Relaxed structures from a DFT study of Mg on In's site at the intrinsic stacking fault on (111) in InP (F-43m)

They can include metastable forms, forms that only their symmetry keeps from distorting, and reference structures, such as a clean host or a free molecule. Many lattices were held, and may come from another functional. Learned potentials proposed many of the starting structures, and made any amorphous part.

A periodic cell with the fault and a point defect at one site (95 In, 1 Mg and 96 P atoms, charge -1), relaxed in r2SCAN:
192
Lattice="12.6145 -7.283 0 0 14.566 0 0 0 27.4822" pbc="T T T"
P 6.306 -3.641 2.566
P 10.512 -3.641 2.567
P -0.001 0.001 2.567
P 4.204 0.001 2.567
P 8.409 0.001 2.566
P 2.102 3.642 2.567
P 6.306 3.642 2.567
P 10.511 3.642 2.566
P -0.001 7.284 2.566
P 4.204 7.284 2.566
P 8.409 7.284 2.566
P 2.102 10.926 2.567
In 8.409 -4.854 3.429
In 2.102 -1.212 3.432
In 6.307 -1.213 3.43
In 10.511 -1.213 3.43
In 0 2.428 3.432
In 4.204 2.428 3.432
In 8.409 2.429 3.43
In 2.102 6.07 3.43
In 6.307 6.07 3.429
In 10.511 6.07 3.43
In -0.001 9.711 3.429
In 4.204 9.711 3.43
P 8.409 -4.854 6.001
P 2.101 -1.21 6.003
P 6.306 -1.213 6.002
P 10.511 -1.213 6.002
P 0.002 2.427 6.003
P 4.201 2.427 6.003
P 8.408 2.429 6.002
P 2.102 6.069 6.002
P 6.306 6.07 6.001
P 10.511 6.07 6.002
P -0.001 9.712 6.001
P 4.203 9.711 6.002
In 10.513 -6.067 6.869
In 4.202 -2.426 6.869
In 8.408 -2.427 6.868
In 2.101 1.215 6.886
In 6.305 1.216 6.869
In 10.511 1.215 6.866
In -0.001 4.855 6.869
In 4.204 4.854 6.869
In 8.409 4.856 6.867
In 2.101 8.497 6.868
In 6.306 8.498 6.866
In 0.001 12.14 6.869
P 10.515 -6.069 9.435
P 4.203 -2.424 9.436
P 8.409 -2.427 9.438
P 2.102 1.214 9.447
P 6.303 1.213 9.436
P 10.511 1.214 9.436
P 0.002 4.853 9.436
P 4.202 4.853 9.435
P 8.408 4.856 9.437
P 2.102 8.498 9.438
P 6.307 8.497 9.435
P 0 12.142 9.435
In 6.303 -3.639 10.302
In 10.514 -3.642 10.308
In 4.207 -0.001 10.339
In 8.406 0.003 10.302
In 2.102 3.645 10.339
In 6.304 3.641 10.307
In 10.515 3.644 10.302
In -0.001 7.279 10.302
In 4.205 7.28 10.302
In 8.412 7.286 10.302
In 12.611 7.282 10.338
In 2.102 10.927 10.308
P 10.522 -3.647 12.884
P 0.036 0.021 12.89
P 4.168 0.021 12.891
P 8.413 0 12.879
P 12.613 0.003 12.879
P 2.103 3.599 12.891
P 6.298 3.636 12.884
P 10.51 3.638 12.879
P 4.207 7.286 12.879
P 8.406 7.283 12.879
P 2.102 10.935 12.884
P 6.309 10.921 12.879
In 4.214 -2.391 13.715
In 8.417 -2.432 13.726
Mg 2.102 1.213 13.732
In 6.279 1.187 13.715
In 10.512 1.213 13.735
In 0.037 4.844 13.715
In 4.168 4.844 13.715
In 8.402 4.851 13.726
In 12.605 4.892 13.715
In 2.103 8.505 13.726
In 6.307 8.496 13.735
In 10.54 8.47 13.715
P 4.207 -2.418 16.308
P 8.412 -2.429 16.312
P 2.103 1.213 16.269
P 6.3 1.207 16.308
P 10.513 1.213 16.319
P 0.011 4.851 16.308
P 4.196 4.851 16.308
P 8.409 4.854 16.312
P 2.103 8.498 16.312
P 6.308 8.496 16.319
P 10.521 8.489 16.308
P -0.001 12.148 16.308
In 2.103 10.932 17.15
In 6.302 -3.636 17.16
In 10.52 -3.646 17.15
In 0.036 0.02 17.162
In 4.17 0.02 17.162
In 8.402 0.002 17.16
In 2.103 3.6 17.161
In 6.301 3.637 17.151
In 10.519 3.647 17.159
In 0.003 7.274 17.16
In 4.204 7.274 17.16
In 8.419 7.285 17.159
P 6.31 -3.642 19.742
P 10.516 -3.644 19.736
P 4.21 -0.003 19.748
P 8.411 -0.003 19.742
P 2.104 3.645 19.748
P 6.305 3.639 19.737
P 10.511 3.641 19.742
P 0.002 7.283 19.742
P 4.205 7.284 19.743
P 8.41 7.28 19.742
P 12.612 7.28 19.748
P 2.103 10.927 19.736
In 8.414 -4.856 20.593
In 2.103 -1.211 20.598
In 6.308 -1.215 20.6
In 10.515 -1.218 20.594
In 0.005 2.425 20.598
In 4.203 2.425 20.598
In 8.407 2.427 20.594
In 2.103 6.068 20.6
In 6.307 6.066 20.594
In 10.513 6.068 20.599
In 0.003 9.713 20.593
In 4.204 9.713 20.593
P 8.411 -4.856 23.175
P 2.103 -1.215 23.18
P 6.31 -1.216 23.181
P 10.514 -1.215 23.176
P 0 2.427 23.18
P 4.206 2.428 23.18
P 8.409 2.427 23.176
P 2.103 6.071 23.181
P 6.307 6.068 23.175
P 10.511 6.068 23.18
P 0.001 9.711 23.175
P 4.205 9.711 23.175
In 10.513 -6.07 24.036
In 4.205 -2.428 24.036
In 8.412 -2.429 24.036
In 2.104 1.213 24.036
In 6.308 1.213 24.036
In 10.513 1.213 24.032
In 0.001 4.854 24.036
In 4.205 4.855 24.036
In 8.409 4.854 24.036
In 2.103 8.498 24.036
In 6.308 8.496 24.032
In 0 12.137 24.036
P 10.512 -6.069 26.614
P 4.205 -2.428 26.614
P 8.411 -2.428 26.614
P 2.103 1.214 26.614
P 6.308 1.214 26.614
P 10.512 1.214 26.611
P 0 4.856 26.614
P 4.205 4.856 26.614
P 8.409 4.855 26.614
P 2.102 8.498 26.614
P 6.307 8.497 26.611
P 0 12.138 26.614
In 6.308 -3.642 27.473
In 10.513 -3.642 27.475
In 0 0 27.474
In 4.205 0 27.474
In 8.411 0 27.473
In 2.103 3.642 27.474
In 6.307 3.641 27.475
In 10.512 3.641 27.473
In 0 7.284 27.473
In 4.205 7.284 27.473
In 8.409 7.283 27.473
In 2.102 10.925 27.475

A periodic cell with the fault and a point defect at one site (95 In, 1 Mg and 96 P atoms, charge -1), relaxed in r2SCAN:
192
Lattice="12.6145 -7.283 0 0 14.566 0 0 0 27.4822" pbc="T T T"
In 10.515 -3.642 -0.002
In 0.002 -0.001 -0.001
In 4.206 -0.001 -0.002
In 8.412 0 -0.002
In 2.104 3.641 -0.002
In 10.514 3.642 -0.002
In 4.207 7.282 -0.002
In 8.412 7.282 -0.002
In 2.104 10.925 -0.002
P 6.307 -3.64 2.567
P 10.516 -3.643 2.569
P 0.002 0 2.57
P 4.204 0 2.569
P 8.412 0 2.57
P 2.103 3.639 2.569
P 6.311 3.643 2.568
P 10.515 3.643 2.569
P 0.002 7.28 2.567
P 4.207 7.283 2.57
P 8.414 7.282 2.569
P 2.104 10.926 2.569
In 8.41 -4.855 3.432
In 2.103 -1.213 3.444
In 6.307 -1.213 3.434
In 10.514 -1.216 3.434
In 0.002 2.425 3.444
In 4.208 2.428 3.432
In 8.414 2.429 3.434
In 2.104 6.067 3.435
In 6.311 6.07 3.435
In 10.516 6.07 3.444
In 0.002 9.709 3.431
In 4.205 9.712 3.434
P 8.41 -4.855 5.998
P 2.095 -1.209 6.009
P 6.304 -1.212 6.005
P 10.514 -1.218 6.005
P 0.001 2.418 6.009
P 4.206 2.428 5.999
P 8.414 2.43 6.005
P 2.103 6.065 6.005
P 6.312 6.071 6.005
P 10.521 6.074 6.009
P 0.001 9.711 5.998
P 4.202 9.713 6.005
In 10.506 -6.065 6.903
In 4.195 -2.421 6.87
In 8.406 -2.43 6.865
In 2.11 1.218 6.903
In 6.308 1.219 6.865
In 10.517 1.211 6.865
In 0.001 4.843 6.871
In 4.21 4.853 6.865
In 8.421 4.862 6.87
In 2.099 8.494 6.865
In 6.308 8.502 6.865
In 0.001 12.131 6.902
P 10.552 -6.092 9.449
P 4.194 -2.421 9.441
P 8.408 -2.425 9.436
P 2.061 1.191 9.449
P 6.309 1.215 9.436
P 10.511 1.212 9.436
P -0.001 4.844 9.441
P 4.206 4.857 9.436
P 8.419 4.861 9.441
P 2.103 8.495 9.436
P 6.304 8.498 9.436
P 0 12.186 9.448
In 10.503 -3.68 10.273
In 6.299 -3.636 10.285
Mg 0 0.001 10.302
In 4.175 0.028 10.274
In 8.41 0.001 10.291
In 2.111 3.603 10.274
In 6.315 3.647 10.285
In 10.55 3.654 10.273
In 0 7.274 10.285
In 4.205 7.283 10.291
In 8.438 7.31 10.273
In 2.064 10.937 10.273
P -0.001 0 12.834
P 10.509 -3.652 12.867
P 6.305 -3.641 12.871
P 4.196 0.007 12.867
P 8.409 0 12.875
P 2.103 3.631 12.867
P 6.308 3.642 12.871
P 10.521 3.645 12.866
P -0.001 7.282 12.871
P 4.204 7.283 12.875
P 8.417 7.29 12.866
P 2.092 10.928 12.866
In 10.545 -6.089 13.726
In 4.196 -2.423 13.713
In 8.415 -2.433 13.722
In 12.613 -2.436 13.713
In 2.067 1.194 13.727
In 6.298 1.211 13.722
In 10.512 1.222 13.722
In 4.197 4.85 13.722
In 8.416 4.86 13.713
In 2.1 8.505 13.722
In 6.314 8.494 13.722
In -0.001 12.177 13.726
P 10.509 -6.068 16.318
P 4.203 -2.427 16.305
P 8.409 -2.428 16.31
P 2.103 1.215 16.318
P 6.306 1.213 16.311
P 10.511 1.214 16.31
P -0.001 4.854 16.305
P 4.203 4.855 16.311
P 8.41 4.856 16.305
P 2.101 8.497 16.31
P 6.307 8.497 16.31
P -0.001 12.136 16.318
In 6.304 -3.64 17.16
In 10.512 -3.642 17.164
In -0.001 0 17.165
In 4.203 -0.001 17.165
In 8.409 0 17.162
In 2.1 3.641 17.165
In 6.308 3.643 17.16
In 10.511 3.643 17.164
In -0.001 7.281 17.16
In 4.204 7.283 17.162
In 8.41 7.282 17.164
In 2.101 10.926 17.164
P 6.307 -3.642 19.742
P 10.512 -3.64 19.746
P -0.001 0 19.748
P 4.205 -0.002 19.746
P 8.409 -0.001 19.743
P 2.101 3.643 19.746
P 6.306 3.641 19.742
P 10.51 3.641 19.745
P -0.001 7.283 19.742
P 4.204 7.283 19.743
P 8.408 7.281 19.745
P 2.104 10.924 19.746
In 8.41 -4.856 20.6
In 2.102 -1.214 20.604
In 6.308 -1.215 20.602
In 10.512 -1.213 20.602
In 0 2.427 20.604
In 4.204 2.427 20.6
In 8.408 2.427 20.602
In 2.102 6.07 20.602
In 6.306 6.068 20.602
In 10.512 6.069 20.603
In 0 9.711 20.6
In 4.206 9.71 20.602
P 8.41 -4.856 23.179
P 2.103 -1.214 23.181
P 6.309 -1.215 23.18
P 10.513 -1.214 23.18
P 0.001 2.427 23.182
P 4.206 2.427 23.179
P 8.409 2.427 23.18
P 2.103 6.07 23.181
P 6.307 6.068 23.18
P 10.513 6.068 23.181
P 0.001 9.71 23.179
P 4.207 9.71 23.18
In 10.512 -6.069 24.042
In 4.206 -2.428 24.04
In 8.412 -2.428 24.041
In 2.104 1.214 24.042
In 6.308 1.212 24.041
In 10.513 1.214 24.041
In 0.001 4.855 24.041
In 4.205 4.855 24.042
In 8.411 4.855 24.04
In 2.104 8.497 24.041
In 6.309 8.495 24.041
In 0.001 12.137 24.042
P 10.514 -6.07 26.616
P 4.206 -2.428 26.615
P 8.412 -2.428 26.616
P 2.104 1.213 26.617
P 6.309 1.213 26.616
P 10.514 1.214 26.616
P 0.002 4.854 26.615
P 4.206 4.855 26.617
P 8.412 4.855 26.615
P 2.105 8.497 26.616
P 6.309 8.496 26.616
P 0.002 12.138 26.616
In 6.308 -3.641 27.478
In 6.31 3.641 27.478
In 0.002 7.282 27.478

A periodic cell with the fault and a point defect at one site (95 In, 1 Mg and 96 P atoms, charge -1), relaxed in r2SCAN:
192
Lattice="12.6145 -7.283 0 0 14.566 0 0 0 27.4822" pbc="T T T"
P 6.309 -3.642 2.565
P 10.513 -3.641 2.564
P 0.001 0 2.565
P 4.206 0 2.564
P 8.41 0 2.563
P 2.103 3.642 2.564
P 6.307 3.641 2.565
P 10.512 3.642 2.564
P 0.001 7.284 2.565
P 4.205 7.283 2.563
P 8.41 7.283 2.564
P 2.103 10.925 2.564
In 8.411 -4.855 3.426
In 2.103 -1.214 3.425
In 6.308 -1.213 3.425
In 10.513 -1.213 3.425
In 0.001 2.428 3.425
In 4.205 2.428 3.426
In 8.41 2.428 3.425
In 2.103 6.07 3.425
In 6.308 6.07 3.425
In 10.513 6.069 3.425
In 0.001 9.712 3.426
In 4.206 9.711 3.425
P 8.41 -4.856 6.001
P 2.102 -1.214 6
P 6.307 -1.214 6
P 10.512 -1.214 6
P 0 2.428 6
P 4.204 2.427 6.001
P 8.41 2.427 6
P 2.103 6.069 6
P 6.307 6.069 6
P 10.512 6.069 6
P 0 9.712 6.001
P 4.205 9.71 6
In 10.513 -6.07 6.866
In 4.205 -2.428 6.863
In 8.409 -2.428 6.864
In 2.101 1.213 6.866
In 6.307 1.214 6.864
In 10.513 1.214 6.864
In 0 4.855 6.863
In 4.205 4.855 6.864
In 8.41 4.855 6.863
In 2.102 8.497 6.864
In 6.307 8.497 6.863
In 0 12.14 6.866
P 10.514 -6.071 9.436
P 4.204 -2.428 9.434
P 8.409 -2.429 9.435
P 2.099 1.212 9.436
P 6.306 1.214 9.435
P 10.512 1.213 9.435
P 0 4.854 9.434
P 4.205 4.854 9.435
P 8.41 4.855 9.434
P 2.102 8.496 9.435
P 6.307 8.497 9.435
P 0 12.141 9.436
In 6.306 -3.641 10.305
In 10.512 -3.644 10.305
In 0 -0.001 10.323
In 4.203 0 10.305
In 8.409 0 10.303
In 2.102 3.639 10.305
In 6.308 3.642 10.305
In 10.513 3.642 10.305
In 0 7.281 10.305
In 4.205 7.282 10.303
In 8.411 7.283 10.305
In 2.101 10.925 10.305
P 6.306 -3.642 12.88
P 10.512 -3.646 12.878
P 0 -0.001 12.89
P 4.201 0 12.878
P 8.409 -0.001 12.879
P 2.101 3.637 12.878
P 6.307 3.641 12.88
P 10.514 3.643 12.878
P -0.001 7.281 12.88
P 4.204 7.282 12.879
P 8.412 7.283 12.878
P 2.1 10.926 12.878
In 8.412 -2.43 13.744
In 6.304 1.211 13.744
In 10.511 1.216 13.744
In -0.001 4.851 13.749
In 4.201 4.853 13.744
In 8.412 4.856 13.749
In 2.102 8.499 13.744
In 6.31 8.494 13.744
In 4.202 12.139 13.749
In 10.508 -6.068 13.78
In 2.105 1.214 13.78
In -0.001 12.134 13.78
P 10.548 -6.09 16.332
P 4.195 -2.423 16.325
P 8.408 -2.426 16.322
P 2.067 1.192 16.332
P 6.311 1.214 16.322
P 10.511 1.21 16.322
P 0 4.843 16.325
P 4.207 4.857 16.322
P 8.42 4.86 16.325
P 2.104 8.493 16.322
P 6.304 8.496 16.322
P 0 12.179 16.333
In 10.503 -3.679 17.154
In 6.299 -3.637 17.164
Mg 0.001 0 17.162
In 4.177 0.026 17.154
In 8.41 0 17.171
In 2.112 3.604 17.154
In 6.316 3.646 17.164
In 10.549 3.652 17.154
In 0 7.272 17.164
In 4.205 7.282 17.171
In 8.438 7.309 17.154
In 2.066 10.935 17.154
P 6.309 -3.643 19.745
P 10.521 -3.647 19.74
P 0.001 0 19.695
P 4.197 -0.005 19.741
P 8.41 0 19.749
P 2.095 3.636 19.74
P 6.307 3.64 19.745
P 10.513 3.651 19.74
P 0.001 7.284 19.745
P 4.206 7.283 19.749
P 8.419 7.278 19.74
P 2.103 10.934 19.741
In 8.418 -4.86 20.589
In 2.066 -1.193 20.592
In 6.299 -1.211 20.592
In 10.515 -1.223 20.592
In 0.001 2.385 20.592
In 4.198 2.423 20.589
In 8.417 2.433 20.592
In 2.101 6.06 20.592
In 6.317 6.072 20.592
In 10.55 6.09 20.591
In 0.001 9.719 20.589
In 4.199 9.716 20.592
P 8.413 -4.856 23.174
P 2.107 -1.216 23.178
P 6.309 -1.215 23.175
P 10.514 -1.213 23.175
P 0.001 2.432 23.178
P 4.204 2.427 23.174
P 8.409 2.428 23.175
P 2.103 6.07 23.175
P 6.308 6.068 23.175
P 10.51 6.067 23.178
P 0.001 9.713 23.174
P 4.207 9.711 23.175
In 10.517 -6.071 24.03
In 4.206 -2.427 24.032
In 8.412 -2.429 24.028
In 2.1 1.212 24.03
In 6.307 1.214 24.028
In 10.514 1.216 24.028
In 0.001 4.855 24.032
In 4.205 4.854 24.028
In 8.411 4.856 24.032
In 2.103 8.499 24.028
In 6.31 8.496 24.028
In 0.001 12.143 24.03
P 10.513 -6.069 26.612
P 4.207 -2.428 26.613
P 8.411 -2.427 26.61
P 2.104 1.214 26.612
P 6.308 1.214 26.61
P 10.513 1.215 26.61
P 0.001 4.857 26.613
P 4.206 4.855 26.61
P 8.409 4.855 26.613
P 2.104 8.498 26.61
P 6.309 8.497 26.61
P 0.001 12.138 26.612
In 6.31 -3.642 27.469
In 10.514 -3.641 27.468
In 0.001 0.001 27.469
In 4.206 0 27.468
In 8.411 0.001 27.467
In 2.103 3.642 27.469
In 6.307 3.641 27.469
In 10.513 3.642 27.469
In 0.001 7.285 27.469
In 4.206 7.283 27.467
In 8.411 7.283 27.468
In 2.104 10.925 27.468

A periodic cell with the fault and a point defect at one site (95 In, 1 Mg and 96 P atoms, charge -1), relaxed in r2SCAN:
192
Lattice="12.6145 -7.283 0 0 14.566 0 0 0 27.4822" pbc="T T T"
P 6.309 -3.641 2.559
P 10.515 -3.642 2.558
P 4.209 -0.002 2.563
P 8.411 0 2.559
P 2.103 3.646 2.563
P 6.306 3.641 2.558
P 10.512 3.642 2.56
P 0.001 7.285 2.559
P 4.205 7.285 2.56
P 8.41 7.282 2.56
P 12.611 7.281 2.563
P 2.103 10.927 2.558
In 8.412 -4.855 3.413
In 2.103 -1.209 3.415
In 6.308 -1.213 3.416
In 10.514 -1.215 3.412
In 0.004 2.426 3.415
In 4.202 2.426 3.415
In 8.408 2.428 3.413
In 2.103 6.07 3.416
In 6.307 6.068 3.413
In 10.513 6.07 3.417
In 0.002 9.713 3.413
In 4.205 9.713 3.413
P 8.411 -4.855 5.994
P 2.103 -1.214 5.997
P 6.31 -1.214 5.998
P 10.514 -1.214 5.994
P 0 2.428 5.997
P 4.206 2.428 5.996
P 8.41 2.428 5.994
P 2.103 6.071 5.998
P 6.308 6.069 5.994
P 10.511 6.068 5.998
P 0.001 9.712 5.994
P 4.206 9.712 5.994
In 10.513 -6.069 6.853
In 4.206 -2.427 6.853
In 8.412 -2.428 6.854
In 2.103 1.214 6.853
In 6.308 1.214 6.853
In 10.513 1.214 6.851
In 0.001 4.856 6.853
In 4.206 4.856 6.853
In 8.409 4.855 6.854
In 2.104 8.499 6.854
In 6.308 8.497 6.851
In 0.001 12.139 6.853
P 10.513 -6.069 9.431
P 4.206 -2.428 9.431
P 8.411 -2.428 9.431
P 2.103 1.214 9.431
P 6.308 1.214 9.431
P 10.513 1.214 9.429
P 0.001 4.856 9.431
P 4.206 4.855 9.431
P 8.41 4.855 9.431
P 2.103 8.498 9.431
P 6.308 8.497 9.429
P 0.001 12.138 9.431
In 6.308 -3.642 10.295
In 10.513 -3.642 10.296
In 0.001 0 10.296
In 4.206 0 10.295
In 8.411 0 10.295
In 2.103 3.642 10.295
In 6.308 3.641 10.297
In 10.513 3.641 10.295
In 0.001 7.283 10.295
In 4.206 7.283 10.295
In 8.41 7.283 10.295
In 2.103 10.925 10.296
P 6.307 -3.642 12.875
P 10.512 -3.642 12.876
P 0.001 0 12.876
P 4.205 0 12.875
P 8.41 0 12.875
P 2.103 3.64 12.875
P 6.308 3.641 12.877
P 10.513 3.641 12.875
P 0 7.282 12.875
P 4.206 7.282 12.875
P 8.41 7.283 12.875
P 2.103 10.924 12.876
In 10.513 -6.07 13.743
In 4.205 -2.428 13.743
In 8.409 -2.428 13.741
In 2.103 1.213 13.744
In 6.307 1.213 13.743
In 10.512 1.213 13.742
In 0.001 4.854 13.742
In 4.204 4.855 13.742
In 8.411 4.855 13.741
In 2.103 8.495 13.741
In 6.308 8.496 13.742
In 0 12.138 13.743
P 10.515 -6.07 16.319
P 4.204 -2.426 16.319
P 8.408 -2.427 16.318
P 2.103 1.213 16.321
P 6.305 1.213 16.319
P 10.512 1.213 16.32
P 0.002 4.853 16.319
P 4.204 4.853 16.319
P 8.412 4.856 16.318
P 2.103 8.494 16.318
P 6.307 8.496 16.32
P 0.001 12.14 16.32
In 6.305 -3.641 17.184
In 10.511 -3.641 17.18
In 0.002 0.001 17.193
In 4.203 0 17.193
In 8.408 0 17.183
In 2.103 3.639 17.193
In 6.309 3.642 17.18
In 10.514 3.642 17.184
In 0 7.28 17.183
In 4.205 7.28 17.183
In 8.412 7.284 17.184
In 2.103 10.922 17.18
P 10.512 -3.642 19.747
P 6.307 3.641 19.747
P 2.102 10.924 19.747
P 6.304 -3.64 19.754
P 0.009 0.004 19.758
P 4.196 0.004 19.758
P 8.406 0.001 19.753
P 2.102 3.631 19.758
P 10.515 3.643 19.754
P 0 7.278 19.754
P 4.204 7.278 19.754
P 8.413 7.284 19.754
In 8.409 -4.851 20.614
In 6.297 -1.208 20.618
In 10.508 -1.217 20.614
In 8.41 2.432 20.613
In 2.103 6.057 20.618
In 6.311 6.066 20.613
In 10.523 6.075 20.618
In 0.004 9.708 20.614
In 4.201 9.708 20.614
In 12.607 -4.851 20.651
In 4.212 2.431 20.651
In 2.102 13.343 20.651
P 8.407 -4.855 23.186
P 2.102 -1.168 23.199
P 6.298 -1.208 23.19
P 10.51 -1.212 23.186
P 0.039 2.405 23.199
P 4.165 2.405 23.198
P 8.412 2.428 23.186
P 2.102 6.058 23.19
P 6.309 6.071 23.186
P 10.522 6.074 23.19
P -0.001 9.708 23.186
P 4.206 9.708 23.186
In 10.54 -6.044 24.019
In 12.607 -2.466 24.019
In 8.401 -2.422 24.031
Mg 2.103 1.214 24.038
In 6.278 1.24 24.019
In 10.512 1.214 24.036
In 4.213 4.817 24.019
In 8.419 4.86 24.031
In 2.103 8.487 24.031
In 6.308 8.496 24.036
In 0.037 12.15 24.019
In 4.168 12.15 24.019
P 10.52 -6.073 26.607
P 4.205 -2.418 26.606
P 8.411 -2.428 26.611
P 2.102 1.214 26.567
P 6.299 1.21 26.606
P 10.512 1.214 26.615
P 0.008 4.851 26.606
P 4.197 4.851 26.606
P 8.409 4.855 26.612
P 2.103 8.499 26.612
P 6.308 8.497 26.615
P 0.001 12.148 26.607
In 6.301 -3.635 27.457
In 10.52 -3.645 27.455
In 0.035 0.021 27.459
In 4.17 0.021 27.459
In 8.401 0.004 27.458
In 2.103 3.601 27.459
In 6.3 3.638 27.455
In 10.52 3.648 27.459
In 0.002 7.275 27.457
In 4.204 7.274 27.458
In 8.419 7.287 27.458
In 2.103 10.933 27.456

A periodic cell with the fault and a point defect at one site (95 In, 1 Mg and 96 P atoms, charge -1), relaxed in r2SCAN:
192
Lattice="12.6145 -7.283 0 0 14.566 0 0 0 27.4822" pbc="T T T"
P 0 0.001 2.52
P 6.309 -3.642 2.563
P 10.519 -3.645 2.558
P 4.197 -0.004 2.558
P 8.409 0.001 2.566
P 2.094 3.638 2.558
P 6.305 3.641 2.563
P 10.512 3.651 2.558
P 0 7.286 2.563
P 4.204 7.284 2.566
P 8.417 7.279 2.559
P 2.102 10.934 2.558
In 8.417 -4.859 3.408
In 2.068 -1.193 3.411
In 6.299 -1.21 3.41
In 10.514 -1.221 3.41
In 0 2.388 3.411
In 4.197 2.424 3.408
In 8.416 2.434 3.41
In 2.1 6.062 3.41
In 6.315 6.073 3.41
In 10.547 6.09 3.411
In 0 9.72 3.408
In 4.198 9.717 3.41
P 8.412 -4.856 5.992
P 2.106 -1.216 5.997
P 6.308 -1.214 5.993
P 10.513 -1.211 5.994
P 0 2.434 5.997
P 4.202 2.427 5.992
P 8.408 2.429 5.993
P 2.101 6.072 5.993
P 6.306 6.068 5.994
P 10.507 6.067 5.997
P 0 9.714 5.992
P 4.206 9.712 5.993
In 10.516 -6.071 6.848
In 8.411 -2.428 6.846
In 2.098 1.212 6.848
In 6.305 1.214 6.846
In 10.512 1.217 6.846
In 4.203 4.855 6.847
In 2.102 8.5 6.846
In 6.309 8.497 6.846
In 0 12.144 6.848
In 4.205 -2.427 6.85
In 0 4.857 6.851
In 8.409 4.856 6.851
P 10.511 -6.068 9.429
P 4.207 -2.428 9.431
P 8.41 -2.427 9.427
P 2.102 1.215 9.429
P 6.306 1.214 9.427
P 10.511 1.216 9.427
P 0 4.859 9.431
P 4.204 4.856 9.427
P 8.407 4.855 9.431
P 2.102 8.498 9.427
P 6.307 8.497 9.427
P 0 12.139 9.429
In 6.309 -3.642 10.291
In 10.513 -3.641 10.29
In 0 0.001 10.29
In 4.204 0 10.29
In 8.41 0.001 10.289
In 2.102 3.642 10.29
In 6.305 3.641 10.291
In 10.512 3.643 10.29
In 0 7.286 10.291
In 4.205 7.284 10.289
In 8.41 7.283 10.29
In 2.103 10.926 10.29
P 6.308 -3.641 12.874
P 10.512 -3.641 12.873
P 0 0 12.874
P 4.205 0.001 12.873
P 8.409 0 12.873
P 2.102 3.642 12.873
P 6.306 3.641 12.874
P 10.512 3.642 12.873
P 0 7.284 12.874
P 4.205 7.283 12.873
P 8.409 7.283 12.873
P 2.102 10.925 12.873
In 10.512 -6.069 13.737
In 4.205 -2.427 13.736
In 8.41 -2.427 13.737
In 2.102 1.214 13.737
In 6.307 1.214 13.737
In 10.511 1.214 13.737
In 0 4.856 13.736
In 4.204 4.856 13.737
In 8.409 4.856 13.736
In 2.102 8.497 13.737
In 6.307 8.497 13.737
In 0 12.139 13.737
P 10.512 -6.069 16.317
P 4.204 -2.427 16.316
P 8.41 -2.427 16.318
P 2.102 1.214 16.317
P 6.307 1.214 16.318
P 10.512 1.214 16.318
P 0 4.855 16.316
P 4.205 4.856 16.318
P 8.41 4.856 16.316
P 2.102 8.497 16.318
P 6.307 8.497 16.318
P 0 12.139 16.317
In 6.306 -3.64 17.178
In 10.513 -3.641 17.179
In 0 0 17.181
In 4.204 0 17.179
In 8.41 0 17.18
In 2.102 3.641 17.179
In 6.309 3.643 17.178
In 10.512 3.642 17.179
In 0 7.282 17.178
In 4.205 7.283 17.18
In 8.41 7.283 17.179
In 2.102 10.925 17.179
P 6.305 -3.64 19.75
P 6.31 3.643 19.75
P 0 7.28 19.75
P 10.514 -3.643 19.751
P 0 0 19.752
P 4.203 0 19.751
P 8.41 0 19.752
P 2.101 3.64 19.751
P 10.513 3.644 19.751
P 4.205 7.283 19.752
P 8.412 7.283 19.751
P 2.102 10.927 19.751
In 8.409 -4.854 20.614
In 2.101 -1.212 20.625
In 6.306 -1.212 20.616
In 10.512 -1.216 20.616
In 0 2.426 20.626
In 4.207 2.429 20.614
In 8.412 2.429 20.616
In 2.103 6.067 20.616
In 6.31 6.071 20.617
In 10.514 6.07 20.626
In 0 9.709 20.613
In 4.203 9.712 20.616
P 8.41 -4.855 23.181
P 2.094 -1.209 23.191
P 6.304 -1.212 23.187
P 10.513 -1.217 23.187
P 0 2.418 23.192
P 4.205 2.428 23.181
P 8.413 2.43 23.187
P 2.102 6.066 23.187
P 6.311 6.071 23.187
P 10.521 6.074 23.191
P 0 9.71 23.18
P 4.202 9.713 23.187
In 8.407 -2.429 24.048
In 6.308 1.218 24.048
In 10.516 1.212 24.047
In 4.209 4.854 24.047
In 2.099 8.495 24.047
In 6.308 8.501 24.048
In 10.505 -6.065 24.085
In 4.195 -2.421 24.052
In 2.11 1.218 24.085
In 0 4.844 24.052
In 8.42 4.861 24.052
In 0.001 12.13 24.084
P 10.552 -6.091 26.633
P 4.196 -2.422 26.624
P 8.408 -2.425 26.62
P 2.063 1.191 26.632
P 6.309 1.215 26.62
P 10.511 1.213 26.62
P 0 4.845 26.624
P 4.206 4.857 26.62
P 8.419 4.862 26.624
P 2.103 8.495 26.619
P 6.305 8.497 26.62
P 0 12.185 26.632
In 10.504 -3.679 27.453
In 6.299 -3.636 27.464
Mg 0.001 0.001 27.473
In 4.176 0.027 27.453
In 8.41 0.001 27.47
In 2.11 3.604 27.453
In 6.315 3.647 27.464
In 10.549 3.655 27.453
In 0 7.274 27.464
In 4.205 7.283 27.47
In 8.438 7.31 27.453
In 2.066 10.937 27.452
